Relaxed surfaces of Fe3Ge (P63/mmc)

Miller indices refer to the conventional cell with roughly a = 5.2 Å, c = 4.2 Å. A slab's termination, or an adsorbate's site, needn't be the most stable one. Unless it was free, the lattice is the bulk crystal's, which may come from another functional.

A (10-10) slab (12 Fe and 4 Ge atoms, net moment 27.6 μB), relaxed in RPBE:
16
Lattice="4.2665 0 0 0 5.1831 0 0 0 21.6211" pbc="T T F"
Ge 1.067 2.592 7.027
Fe 1.067 0 7.272
Fe 3.2 1.276 7.806
Fe 3.2 3.907 7.806
Fe 1.067 1.283 9.317
Fe 1.067 3.9 9.317
Fe 3.2 0 9.971
Ge 3.2 2.592 10.06
Ge 1.067 0 11.561
Fe 1.067 2.592 11.65
Fe 3.2 1.309 12.305
Fe 3.2 3.875 12.305
Fe 1.067 1.316 13.815
Fe 1.067 3.868 13.815
Fe 3.2 2.592 14.349
Ge 3.2 0 14.594

A (10-10) slab with H added as an adsorbate (24 Fe, 8 Ge and 1 H atoms, net moment 54.7 μB), relaxed in RPBE with the first 16 atoms held:
33
Lattice="4.2665 5.1831 0 -4.2665 5.1831 0 0 0 21.6211" pbc="T T F"
Ge 1.067 2.592 5.777
Ge 1.067 7.775 5.777
Fe -3.2 5.183 6.022
Fe 1.067 5.183 6.022
Fe -1.067 3.907 6.556
Fe 3.2 3.907 6.556
Fe -1.067 6.459 6.556
Fe 3.2 6.459 6.556
Fe -3.2 3.9 8.067
Fe 1.067 3.9 8.067
Fe -3.2 6.466 8.067
Fe 1.067 6.466 8.067
Fe -1.067 5.183 8.721
Fe 3.2 5.183 8.721
Ge -1.067 2.592 8.81
Ge -1.067 7.775 8.81
Ge -3.201 5.191 10.319
Ge 1.065 5.176 10.319
Fe 1.06 2.592 10.416
Fe 1.071 7.775 10.386
Fe -1.071 1.31 11.046
Fe -1.071 3.873 11.046
Fe -1.068 6.499 11.05
Fe -1.068 9.05 11.05
Fe 1.039 6.497 12.55
Fe 1.039 9.052 12.55
Fe 1.052 1.319 12.609
Fe 1.052 3.864 12.609
Fe -1.104 2.592 13.093
Fe -1.096 7.775 13.12
Ge -1.079 5.175 13.322
Ge 3.188 5.191 13.322
H 1.431 2.592 13.78

A (10-10) slab with H added as an adsorbate (24 Fe, 8 Ge and 1 H atoms, net moment 54.7 μB), relaxed in RPBE with the first 16 atoms held:
33
Lattice="4.2665 5.1831 0 -4.2665 5.1831 0 0 0 21.6211" pbc="T T F"
Ge 1.067 2.592 5.777
Ge 1.067 7.775 5.777
Fe -3.2 5.183 6.022
Fe 1.067 5.183 6.022
Fe -1.067 3.907 6.556
Fe 3.2 3.907 6.556
Fe -1.067 6.459 6.556
Fe 3.2 6.459 6.556
Fe -3.2 3.9 8.067
Fe 1.067 3.9 8.067
Fe -3.2 6.466 8.067
Fe 1.067 6.466 8.067
Fe -1.067 5.183 8.721
Fe 3.2 5.183 8.721
Ge -1.067 2.592 8.81
Ge -1.067 7.775 8.81
Ge -3.2 5.191 10.318
Ge 1.067 5.175 10.318
Fe 1.067 2.592 10.416
Fe 1.067 7.775 10.377
Fe -1.074 1.314 11.053
Fe -1.074 3.869 11.053
Fe -1.06 6.498 11.053
Fe -1.06 9.052 11.053
Fe 1.067 1.308 12.597
Fe 1.067 3.875 12.597
Fe 1.067 6.51 12.552
Fe 1.067 9.039 12.552
Fe -1.034 2.592 13.123
Fe -1.099 7.775 13.123
Ge -1.067 5.183 13.326
Ge 3.2 5.183 13.326
H 1.067 2.592 13.782

A (10-10) slab with N added as an adsorbate (24 Fe, 8 Ge and 1 N atoms, net moment 53.7 μB), relaxed in RPBE with the first 16 atoms held:
33
Lattice="4.2665 5.1831 0 -4.2665 5.1831 0 0 0 21.6211" pbc="T T F"
Ge 1.067 2.592 5.777
Ge 1.067 7.775 5.777
Fe -3.2 5.183 6.022
Fe 1.067 5.183 6.022
Fe -1.067 3.907 6.556
Fe 3.2 3.907 6.556
Fe -1.067 6.459 6.556
Fe 3.2 6.459 6.556
Fe -3.2 3.9 8.067
Fe 1.067 3.9 8.067
Fe -3.2 6.466 8.067
Fe 1.067 6.466 8.067
Fe -1.067 5.183 8.721
Fe 3.2 5.183 8.721
Ge -1.067 2.592 8.81
Ge -1.067 7.775 8.81
Ge -3.2 5.159 10.291
Ge 1.067 5.207 10.291
Fe 1.067 2.591 10.4
Fe 1.067 7.774 10.375
Fe -1.076 1.327 11.075
Fe -1.076 3.856 11.075
Fe -1.058 6.51 11.075
Fe -1.058 9.039 11.075
Fe 1.067 4.055 12.536
Fe -3.2 6.31 12.535
Fe 1.067 6.57 12.585
Fe 1.067 8.978 12.585
Fe -0.876 2.591 13.202
Fe -1.257 7.774 13.202
Ge -1.067 5.183 13.331
Ge 3.2 5.183 13.331
N 1.067 2.591 13.587

A (10-10) slab (24 Fe and 8 Ge atoms, net moment 54.7 μB), relaxed in RPBE with the first 16 atoms held:
32
Lattice="4.2665 5.1831 0 -4.2665 5.1831 0 0 0 21.6211" pbc="T T F"
Ge 1.067 2.592 5.777
Ge 1.067 7.775 5.777
Fe -3.2 5.183 6.022
Fe 1.067 5.183 6.022
Fe -1.067 3.907 6.556
Fe 3.2 3.907 6.556
Fe -1.067 6.459 6.556
Fe 3.2 6.459 6.556
Fe -3.2 3.9 8.067
Fe 1.067 3.9 8.067
Fe -3.2 6.466 8.067
Fe 1.067 6.466 8.067
Fe -1.067 5.183 8.721
Fe 3.2 5.183 8.721
Ge -1.067 2.592 8.81
Ge -1.067 7.775 8.81
Ge -3.2 5.184 10.309
Ge 1.067 5.182 10.309
Fe 1.067 2.592 10.414
Fe 1.066 7.775 10.394
Fe -1.069 1.308 11.05
Fe -1.069 3.875 11.05
Fe -1.064 6.49 11.051
Fe -1.064 9.059 11.051
Fe 1.065 1.312 12.565
Fe 1.065 3.871 12.565
Fe 1.066 6.501 12.559
Fe 1.066 9.049 12.559
Fe -1.066 2.592 13.091
Fe -1.07 7.775 13.092
Ge -1.068 5.183 13.335
Ge 3.199 5.183 13.335
